Relaxed structures from a DFT study of SiH3 adsorbed on Ru(0001) precovered with 1.9 acac per nm²

They can include metastable forms and reference structures, such as a clean host or a free molecule. Learned potentials proposed many of the starting structures, and made any amorphous part.

A slab (C15H24O6Ru100Si), relaxed in rev-vdW-DF2 with the first 50 atoms held:
146
Lattice="13.5531 0 0 -6.7765 11.7373 0 0 0 25" pbc="T T F"
Ru 0 1.565 6
Ru 2.711 1.565 6
Ru 5.421 1.565 6
Ru 8.132 1.565 6
Ru 10.842 1.565 6
Ru -1.355 3.912 6
Ru 1.355 3.912 6
Ru 4.066 3.912 6
Ru 6.777 3.912 6
Ru 9.487 3.912 6
Ru -2.711 6.26 6
Ru 0 6.26 6
Ru 2.711 6.26 6
Ru 5.421 6.26 6
Ru 8.132 6.26 6
Ru -4.066 8.607 6
Ru -1.355 8.607 6
Ru 1.355 8.607 6
Ru 4.066 8.607 6
Ru 6.776 8.607 6
Ru -5.421 10.955 6
Ru -2.711 10.955 6
Ru 0 10.955 6
Ru 2.711 10.955 6
Ru 5.421 10.955 6
Ru 1.355 0.782 8.138
Ru 4.066 0.782 8.138
Ru 6.777 0.782 8.138
Ru 9.487 0.782 8.138
Ru 12.198 0.782 8.138
Ru 0 3.13 8.138
Ru 2.711 3.13 8.138
Ru 5.421 3.13 8.138
Ru 8.132 3.13 8.138
Ru 10.843 3.13 8.138
Ru -1.355 5.477 8.138
Ru 1.355 5.477 8.138
Ru 4.066 5.477 8.138
Ru 6.777 5.477 8.138
Ru 9.487 5.477 8.138
Ru -2.711 7.825 8.138
Ru 0 7.825 8.138
Ru 2.711 7.825 8.138
Ru 5.421 7.825 8.138
Ru 8.132 7.825 8.138
Ru -4.066 10.172 8.138
Ru -1.355 10.172 8.138
Ru 1.355 10.172 8.138
Ru 4.066 10.172 8.138
Ru 6.777 10.172 8.138
Ru -2.706 6.256 10.249
Ru -2.707 10.937 10.242
Ru 2.715 10.956 10.242
Ru -0.002 1.562 10.277
Ru 2.696 1.564 10.261
Ru 5.42 1.566 10.28
Ru 8.124 1.557 10.276
Ru 10.834 1.571 10.271
Ru -1.367 3.915 10.258
Ru 1.358 3.913 10.272
Ru 4.051 3.922 10.282
Ru 6.785 3.924 10.277
Ru 9.48 3.908 10.282
Ru -0.008 6.267 10.269
Ru 2.715 6.263 10.285
Ru 5.405 6.262 10.285
Ru 8.124 6.266 10.272
Ru -4.078 8.602 10.283
Ru -1.348 8.599 10.277
Ru 1.356 8.606 10.278
Ru 4.065 8.6 10.269
Ru 6.773 8.618 10.284
Ru -5.42 10.964 10.271
Ru 0.013 10.966 10.266
Ru 5.421 10.951 10.266
Ru 4.04 0.786 12.338
Ru 12.143 0.805 12.314
Ru 2.667 3.076 12.342
Ru 5.404 3.149 12.302
Ru 10.862 3.126 12.322
Ru -0.066 3.158 12.309
Ru 1.315 5.463 12.349
Ru 6.765 5.457 12.316
Ru -0.002 7.826 12.316
Ru 8.118 7.834 12.316
Ru -1.305 10.21 12.326
Ru 4.083 10.186 12.303
Ru 9.541 0.764 12.401
Ru 8.089 3.091 12.368
Ru -1.307 5.44 12.369
Ru 4.069 5.444 12.424
Ru 9.399 5.439 12.427
Ru 2.722 7.839 12.356
Ru -2.707 7.9 12.41
Ru 5.443 7.853 12.357
Ru -4.077 10.163 12.396
Ru 1.385 10.157 12.382
Ru 6.774 10.231 12.352
Ru 1.276 0.834 12.465
Ru 6.7 0.804 12.466
O 2.206 1.915 14.092
O 7.621 1.877 14.089
H 9.08 5.371 14.063
Si -2.677 6.215 14.101
H -2.719 8.089 14.082
O -0.548 11.216 14.085
O -6.03 11.268 14.076
C 3.34 1.124 14.342
H 0.864 5.613 14.3
C 8.768 1.129 14.373
O 5.765 7.53 14.438
O 2.852 7.574 14.393
C -4.832 10.631 14.392
C 0.666 10.591 14.374
C 3.006 6.263 14.464
C -3.62 11.419 14.46
C 1.863 11.414 14.461
C 4.3 5.636 14.642
H 4.661 2.735 14.912
C 1.799 5.488 14.941
C 5.508 6.377 14.916
H -2.778 10.909 14.934
H -0.282 8.772 15.032
H 2.698 10.924 14.972
H 9.905 2.834 15.053
H 1.99 4.421 15.103
H 4.261 4.655 15.118
H 7.767 8.805 15.05
C 4.306 1.77 15.311
C 9.671 1.808 15.38
C -5.023 9.518 15.398
C 0.505 9.468 15.371
H 5.184 1.133 15.47
H 10.614 1.258 15.498
H 1.439 8.905 15.49
H -2.716 6.227 15.602
H -4.082 8.984 15.58
H 6.598 4.713 15.752
H 7.454 6.29 15.833
C 6.478 5.796 15.912
H 1.447 5.958 15.879
H 3.801 1.954 16.277
H 0.197 9.885 16.348
H 9.161 1.862 16.36
H -5.376 9.954 16.35
H 6.08 5.941 16.931

A slab (C15H24O6Ru100Si), relaxed in rev-vdW-DF2 with the first 50 atoms held:
146
Lattice="13.5531 0 0 -6.7765 11.7373 0 0 0 25" pbc="T T F"
Ru 0 1.565 6
Ru 2.711 1.565 6
Ru 5.421 1.565 6
Ru 8.132 1.565 6
Ru 10.842 1.565 6
Ru -1.355 3.912 6
Ru 1.355 3.912 6
Ru 4.066 3.912 6
Ru 6.777 3.912 6
Ru 9.487 3.912 6
Ru -2.711 6.26 6
Ru 0 6.26 6
Ru 2.711 6.26 6
Ru 5.421 6.26 6
Ru 8.132 6.26 6
Ru -4.066 8.607 6
Ru -1.355 8.607 6
Ru 1.355 8.607 6
Ru 4.066 8.607 6
Ru 6.776 8.607 6
Ru -5.421 10.955 6
Ru -2.711 10.955 6
Ru 0 10.955 6
Ru 2.711 10.955 6
Ru 5.421 10.955 6
Ru 1.355 0.782 8.138
Ru 4.066 0.782 8.138
Ru 6.777 0.782 8.138
Ru 9.487 0.782 8.138
Ru 12.198 0.782 8.138
Ru 0 3.13 8.138
Ru 2.711 3.13 8.138
Ru 5.421 3.13 8.138
Ru 8.132 3.13 8.138
Ru 10.843 3.13 8.138
Ru -1.355 5.477 8.138
Ru 1.355 5.477 8.138
Ru 4.066 5.477 8.138
Ru 6.777 5.477 8.138
Ru 9.487 5.477 8.138
Ru -2.711 7.825 8.138
Ru 0 7.825 8.138
Ru 2.711 7.825 8.138
Ru 5.421 7.825 8.138
Ru 8.132 7.825 8.138
Ru -4.066 10.172 8.138
Ru -1.355 10.172 8.138
Ru 1.355 10.172 8.138
Ru 4.066 10.172 8.138
Ru 6.777 10.172 8.138
Ru -4.063 8.622 10.247
Ru -0.003 1.564 10.276
Ru 2.718 1.582 10.254
Ru 5.425 1.578 10.279
Ru 8.149 1.565 10.284
Ru 10.835 1.55 10.257
Ru -1.342 3.911 10.254
Ru 1.351 3.898 10.264
Ru 4.082 3.908 10.261
Ru 6.792 3.917 10.307
Ru 9.48 3.916 10.258
Ru 0.003 6.243 10.268
Ru -2.705 6.265 10.261
Ru 2.712 6.253 10.27
Ru 5.429 6.261 10.284
Ru 8.122 6.268 10.279
Ru -1.361 8.613 10.263
Ru 1.359 8.607 10.254
Ru 4.055 8.602 10.284
Ru 6.766 8.604 10.27
Ru 2.724 10.948 10.288
Ru 5.434 10.949 10.275
Ru -5.406 10.954 10.265
Ru -2.705 10.961 10.295
Ru -0.005 10.96 10.263
Ru 6.771 0.819 12.316
Ru 12.211 0.798 12.319
Ru -0.011 3.11 12.317
Ru 10.874 3.111 12.304
Ru 5.425 3.158 12.339
Ru 4.059 5.424 12.324
Ru 9.552 5.505 12.325
Ru -0.032 7.819 12.299
Ru -2.735 7.863 12.312
Ru -4.033 10.143 12.317
Ru 4.104 10.121 12.339
Ru 1.3 10.181 12.317
Ru 1.31 0.756 12.411
Ru 4.138 0.758 12.418
Ru 9.511 0.767 12.364
Ru 8.157 3.122 12.419
Ru 2.725 3.181 12.355
Ru -1.413 5.473 12.366
Ru 1.342 5.452 12.373
Ru 6.739 5.527 12.378
Ru 2.654 7.794 12.389
Ru 5.369 7.795 12.442
Ru 8.171 7.83 12.356
Ru -1.294 10.152 12.397
Ru 6.81 10.159 12.402
H 4.23 0.529 14.09
H 1.265 0.577 14.092
Si 2.734 1.652 14.123
O -2.907 5.068 14.08
O 6.396 6.837 14.116
O 4.826 9.162 14.115
O 0.165 9.819 14.085
C 10.492 3.688 14.332
C 0.318 8.435 14.323
O 9.443 0.948 14.406
O 1.369 5.706 14.405
C 7.485 7.664 14.392
C 9.05 3.321 14.493
C 1.76 8.074 14.472
C 7.23 9.109 14.493
C 5.987 9.821 14.454
C 8.618 1.967 14.608
C 2.192 6.724 14.616
H 6.826 0.752 14.802
H 3.98 5.523 14.859
H 2.413 8.846 14.904
H 8.406 4.066 14.98
H -5.513 9.657 14.985
H 4.968 11.652 14.972
H -1.061 3.498 15.133
H -1.678 8.229 15.112
H 8.767 6.106 15.184
C 7.327 1.609 15.3
C 3.464 6.377 15.342
H 6.63 2.456 15.36
C 11.46 3.209 15.392
H -0.613 6.827 15.427
C 8.413 7.108 15.448
H 4.156 7.224 15.413
C -0.651 7.923 15.366
C 5.747 10.987 15.38
H 11.408 2.118 15.498
H 2.73 1.661 15.621
H -4.256 7.751 15.566
H 6.663 11.565 15.556
H 7.572 1.255 16.318
H 5.378 10.601 16.347
H 11.206 3.672 16.365
H 3.186 6.033 16.355
H 7.879 7.059 16.416
H -0.394 8.348 16.355

A slab (C15H24O6Ru100Si), relaxed in rev-vdW-DF2 with the first 50 atoms held:
146
Lattice="13.5531 0 0 -6.7765 11.7373 0 0 0 25" pbc="T T F"
Ru 0 1.565 6
Ru 2.711 1.565 6
Ru 5.421 1.565 6
Ru 8.132 1.565 6
Ru 10.842 1.565 6
Ru -1.355 3.912 6
Ru 1.355 3.912 6
Ru 4.066 3.912 6
Ru 6.777 3.912 6
Ru 9.487 3.912 6
Ru -2.711 6.26 6
Ru 0 6.26 6
Ru 2.711 6.26 6
Ru 5.421 6.26 6
Ru 8.132 6.26 6
Ru -4.066 8.607 6
Ru -1.355 8.607 6
Ru 1.355 8.607 6
Ru 4.066 8.607 6
Ru 6.776 8.607 6
Ru -5.421 10.955 6
Ru -2.711 10.955 6
Ru 0 10.955 6
Ru 2.711 10.955 6
Ru 5.421 10.955 6
Ru 1.355 0.782 8.138
Ru 4.066 0.782 8.138
Ru 6.777 0.782 8.138
Ru 9.487 0.782 8.138
Ru 12.198 0.782 8.138
Ru 0 3.13 8.138
Ru 2.711 3.13 8.138
Ru 5.421 3.13 8.138
Ru 8.132 3.13 8.138
Ru 10.843 3.13 8.138
Ru -1.355 5.477 8.138
Ru 1.355 5.477 8.138
Ru 4.066 5.477 8.138
Ru 6.777 5.477 8.138
Ru 9.487 5.477 8.138
Ru -2.711 7.825 8.138
Ru 0 7.825 8.138
Ru 2.711 7.825 8.138
Ru 5.421 7.825 8.138
Ru 8.132 7.825 8.138
Ru -4.066 10.172 8.138
Ru -1.355 10.172 8.138
Ru 1.355 10.172 8.138
Ru 4.066 10.172 8.138
Ru 6.777 10.172 8.138
Ru 5.427 1.555 10.246
Ru 6.782 3.921 10.242
Ru -5.413 10.963 10.248
Ru 0 1.552 10.277
Ru 2.711 1.574 10.272
Ru 8.113 1.57 10.267
Ru 10.842 1.566 10.28
Ru -1.352 3.908 10.253
Ru 1.342 3.909 10.285
Ru 4.049 3.924 10.255
Ru 9.475 3.909 10.292
Ru -2.698 6.249 10.256
Ru 0.006 6.263 10.267
Ru 2.71 6.267 10.311
Ru 5.417 6.257 10.275
Ru 8.144 6.271 10.273
Ru -4.077 8.601 10.255
Ru -1.349 8.602 10.28
Ru 1.363 8.601 10.287
Ru 4.056 8.611 10.282
Ru 6.778 8.612 10.274
Ru -2.701 10.952 10.266
Ru -0.002 10.951 10.288
Ru 2.718 10.953 10.284
Ru 5.43 10.962 10.263
Ru 4.051 0.768 12.324
Ru 9.476 0.817 12.298
Ru 2.727 3.119 12.311
Ru 5.398 3.122 12.291
Ru 10.823 3.151 12.309
Ru -1.317 5.44 12.343
Ru 6.731 5.536 12.343
Ru -0.002 7.822 12.35
Ru 5.441 7.846 12.308
Ru 8.104 7.862 12.322
Ru -4.051 10.185 12.311
Ru -1.396 10.199 12.319
Ru 4.12 10.224 12.342
Ru 1.414 0.777 12.415
Ru 6.755 0.793 12.373
Ru -0.044 3.103 12.356
Ru 8.116 3.127 12.428
Ru 1.349 5.441 12.376
Ru 4.14 5.463 12.368
Ru 9.447 5.475 12.395
Ru 2.741 7.832 12.417
Ru -2.73 7.896 12.395
Ru 6.833 10.143 12.395
Ru 1.372 10.195 12.352
Ru 12.116 0.822 12.472
O -0.553 1.904 14.073
O 5.571 5.096 14.105
H 9.287 5.642 14.094
Si -2.595 6.237 14.127
H -2.798 8.047 14.091
O 4.883 11.197 14.105
H 1.038 10.695 14.202
C 5.789 3.708 14.306
O 7.018 1.033 14.397
C 0.602 1.183 14.381
O 0.215 7.985 14.389
C 1.436 8.475 14.437
C 6.125 10.603 14.363
C 7.242 3.429 14.479
O 1.623 5.421 14.502
C -6.257 11.468 14.454
C 7.779 2.116 14.583
C 2.602 7.612 14.608
H 9.672 1.067 14.864
H 7.826 4.229 14.949
C 1.553 9.912 14.867
H 5.377 8.668 14.979
H -5.41 11.01 14.973
H 1.61 2.933 15.119
H 3.824 3.363 15.122
C 2.361 6.255 15.087
H 3.429 8.109 15.121
H 2.58 10.233 15.077
C 9.07 1.87 15.33
C 4.87 3.116 15.348
C 1.448 1.886 15.415
H 4.983 2.023 15.369
H 9.693 2.773 15.389
C 6.043 9.462 15.354
H 2.419 1.387 15.535
H 7.032 9.013 15.517
H -2.553 6.23 15.624
H 0.912 10.049 15.757
H 4.101 5.844 16.229
H 5.649 9.831 16.32
H 8.822 1.532 16.353
H 0.919 1.881 16.386
H 5.12 3.515 16.352
C 3.008 5.865 16.383
H 2.67 4.875 16.707
H 2.796 6.615 17.16
